Relaxed structures: Fm-3m Ir(100) on P-43n Ag3PO4(100)

9 cells of Ir(100) on 2 of Ag3PO4(100), with [01-1] along [011]; the film is strained by +4.0% and +4.0% in the plane and −2.8% along its normal. The learned potential PET-MAD placed the film on the substrate, for up to three pairs of terminations. DFT then relaxed up to 6 Å on each side of the interface, with the rest of the substrate held and the rest of the film rigid, and the same atoms of each slab alone.

The interface (Ag48Ir63O64P16), relaxed in r2SCAN+rVV10:
191
Lattice="5.9819 5.9819 0 -5.9819 5.9819 0 0 0 50.4" pbc="T T F"
Ag 2.973 5.968 7.326
O 2.196 4.005 7.426
O 3.768 7.925 7.425
O -1.957 8.131 7.479
O 1.956 9.794 7.494
P 2.922 8.937 8.292
P -2.924 8.977 8.283
Ag -0.109 1.555 8.377
Ag 0.108 4.348 8.378
Ag 0.008 7.542 8.411
Ag -0.008 10.333 8.417
O 2.02 2.115 9.062
O -2.009 3.834 9.06
O 2.102 8.078 9.328
O -2.098 9.849 9.308
Ag -2.992 5.967 9.765
Ag 2.988 5.973 10.145
O -5.035 5.12 10.531
O 0.894 5.075 10.525
O -0.945 6.817 10.52
O 5.089 6.862 10.519
Ag -1.587 3.006 11.31
Ag 1.495 2.955 11.31
P -0.037 5.946 11.415
P -5.951 5.995 11.417
Ag -1.566 8.964 11.399
Ag 1.465 8.961 11.414
O 0.899 0.947 12.3
O -0.907 5.017 12.3
O 0.841 6.855 12.313
O -0.846 11.071 12.315
Ag -2.991 5.982 12.913
Ag 2.991 5.982 12.913
O -2.097 2.097 13.515
O -3.885 3.885 13.515
O 2.097 3.885 13.515
O -2.097 8.079 13.515
Ag 0 1.496 14.409
P -2.991 2.991 14.409
P 2.991 2.991 14.409
Ag 0 4.486 14.409
Ag 0 7.477 14.409
Ag 0 10.468 14.409
O 2.097 2.097 15.302
O -2.097 3.885 15.302
O 3.885 3.885 15.302
O 2.097 8.079 15.302
Ag -2.991 5.982 15.904
Ag 2.991 5.982 15.904
O -0.893 0.893 16.506
O -5.088 5.088 16.506
O 0.894 5.088 16.506
O -0.894 6.875 16.506
P 0 0 17.399
Ag -1.496 2.991 17.399
Ag 1.496 2.991 17.399
P 0 5.982 17.399
Ag -1.496 8.973 17.399
Ag 1.496 8.973 17.399
O 0.893 0.893 18.293
O -0.894 5.088 18.293
O 5.088 5.088 18.293
O 0.894 6.875 18.293
Ag -2.991 5.982 18.895
Ag 2.991 5.982 18.895
O -2.097 2.097 19.497
O -3.885 3.885 19.497
O 2.097 3.885 19.497
O -2.097 8.079 19.497
Ag 0 1.496 20.39
P -2.991 2.991 20.39
P 2.991 2.991 20.39
Ag 0 4.486 20.39
Ag 0 7.477 20.39
Ag 0 10.468 20.39
O 2.097 2.097 21.284
O -2.097 3.885 21.284
O 3.885 3.885 21.284
O 2.097 8.079 21.284
Ag -2.991 5.982 21.886
Ag 2.991 5.982 21.886
O -0.893 0.893 22.488
O -5.088 5.088 22.488
O 0.894 5.088 22.488
O -0.894 6.875 22.488
P 0 0 23.381
Ag -1.496 2.991 23.381
Ag 1.496 2.991 23.381
P 0 5.982 23.381
Ag -1.496 8.973 23.381
Ag 1.496 8.973 23.381
O 0.893 0.893 24.275
O -0.894 5.088 24.275
O 5.088 5.088 24.275
O 0.894 6.875 24.275
Ag -2.991 5.982 24.877
Ag 2.991 5.982 24.877
O -2.109 2.225 25.538
O 2.069 3.822 25.519
O -2.078 8.058 25.543
O 1.97 9.903 25.504
Ag -0.078 1.8 26.449
Ag -0.062 4.764 26.435
P -3.015 8.936 26.427
P 2.872 9.02 26.41
Ag -0.064 7.76 26.469
Ag -0.121 10.767 26.478
O 2.005 8.068 27.244
O -2.283 3.992 27.343
O -3.939 7.984 27.278
O -2.164 9.789 27.383
Ag -3.297 5.92 27.564
Ag 2.982 5.954 27.588
O 1.067 4.591 28.48
O 4.558 7.346 28.641
O -0.314 6.654 28.664
O 0.228 11.448 28.675
P 0.695 5.767 29.391
P 5.272 6.338 29.512
Ag 2.232 2.914 29.629
Ag -2.069 3.389 29.651
O 1.921 6.526 29.939
Ag -1.004 8.302 30.032
Ag 1.262 9.935 30.031
Ag -2.883 6.17 30.178
O 4.315 5.422 30.373
O 0.114 1.195 30.572
O -0.03 5.118 30.65
Ir 2.94 6.303 31.849
Ir -1.002 2.31 32.035
Ir 1.141 4.075 32.032
Ir -0.864 10.136 32.013
Ir -4.851 6.127 32.095
Ir -0.986 6.285 32.132
Ir -2.932 8.198 32.121
Ir 1.055 8.225 32.141
Ir -2.921 4.19 32.151
Ir 3.035 4.245 33.821
Ir 1.113 6.168 33.815
Ir 4.965 6.2 33.78
Ir 3.086 8.127 33.843
Ir 1.043 2.212 33.852
Ir -0.896 4.2 33.851
Ir -2.949 6.201 33.895
Ir -0.93 8.254 33.863
Ir 0.996 10.22 33.888
Ir -0.936 2.205 35.722
Ir -2.929 4.182 35.706
Ir 1.059 4.213 35.725
Ir -4.953 6.199 35.72
Ir -0.919 6.205 35.718
Ir 3.056 6.193 35.732
Ir -2.925 8.215 35.717
Ir 1.059 8.174 35.725
Ir -0.953 10.219 35.738
Ir 1.057 2.213 37.588
Ir -0.937 4.207 37.588
Ir 3.051 4.207 37.588
Ir -2.931 6.201 37.588
Ir 1.057 6.201 37.588
Ir 5.045 6.201 37.588
Ir -0.937 8.195 37.588
Ir 3.051 8.195 37.588
Ir 1.057 10.189 37.588
Ir -0.937 2.214 39.463
Ir -2.931 4.208 39.463
Ir 1.057 4.208 39.463
Ir -4.925 6.202 39.463
Ir -0.937 6.202 39.463
Ir 3.051 6.202 39.463
Ir -2.931 8.195 39.463
Ir 1.057 8.195 39.463
Ir -0.937 10.19 39.463
Ir 1.058 2.212 41.344
Ir -0.936 4.206 41.344
Ir 3.052 4.206 41.344
Ir -2.93 6.2 41.344
Ir 1.058 6.2 41.344
Ir 5.046 6.2 41.344
Ir -0.936 8.194 41.344
Ir 3.052 8.194 41.344
Ir 1.058 10.188 41.344
Ir -0.933 2.212 43.081
Ir -2.927 4.206 43.081
Ir 1.061 4.206 43.081
Ir -4.921 6.2 43.081
Ir -0.933 6.2 43.081
Ir 3.055 6.2 43.081
Ir -2.927 8.194 43.081
Ir 1.061 8.194 43.081
Ir -0.933 10.188 43.081

The strained slab of Fm-3m Ir(100) alone (Ir63), relaxed in r2SCAN+rVV10:
63
Lattice="5.9819 5.9819 0 -5.9819 5.9819 0 0 0 24" pbc="T T F"
Ir -0.934 2.201 6.526
Ir -2.926 4.199 6.524
Ir 1.061 4.198 6.524
Ir -4.919 6.193 6.525
Ir -0.929 6.191 6.525
Ir 3.059 6.196 6.523
Ir -2.926 8.188 6.526
Ir 1.06 8.185 6.523
Ir -0.933 10.177 6.523
Ir 1.059 2.205 8.254
Ir -0.934 4.196 8.254
Ir 3.054 4.205 8.253
Ir -2.923 6.195 8.254
Ir 1.068 6.191 8.254
Ir 5.052 6.185 8.254
Ir -0.933 8.184 8.255
Ir 3.05 8.19 8.254
Ir 1.059 10.179 8.253
Ir -0.933 2.203 10.128
Ir -2.926 4.2 10.128
Ir 1.062 4.198 10.128
Ir -4.918 6.192 10.128
Ir -0.93 6.191 10.128
Ir 3.058 6.195 10.13
Ir -2.926 8.188 10.128
Ir 1.061 8.186 10.129
Ir -0.932 10.179 10.129
Ir 1.061 2.204 12
Ir -0.933 4.199 12
Ir 3.055 4.199 12
Ir -2.927 6.192 12
Ir 1.061 6.192 12
Ir 5.049 6.192 12
Ir -0.933 8.187 12
Ir 3.055 8.187 12
Ir 1.061 10.18 12
Ir -0.933 2.205 13.875
Ir -2.927 4.199 13.875
Ir 1.061 4.199 13.875
Ir -4.921 6.193 13.875
Ir -0.933 6.193 13.875
Ir 3.055 6.193 13.875
Ir -2.927 8.187 13.875
Ir 1.061 8.187 13.875
Ir -0.933 10.181 13.875
Ir 1.062 2.203 15.756
Ir -0.932 4.197 15.756
Ir 3.056 4.197 15.756
Ir -2.926 6.191 15.756
Ir 1.062 6.191 15.756
Ir 5.05 6.191 15.756
Ir -0.932 8.185 15.756
Ir 3.056 8.185 15.756
Ir 1.062 10.179 15.756
Ir -0.929 2.203 17.493
Ir -2.923 4.197 17.493
Ir 1.065 4.197 17.493
Ir -4.917 6.191 17.493
Ir -0.929 6.191 17.493
Ir 3.059 6.191 17.493
Ir -2.923 8.185 17.493
Ir 1.065 8.185 17.493
Ir -0.929 10.179 17.493
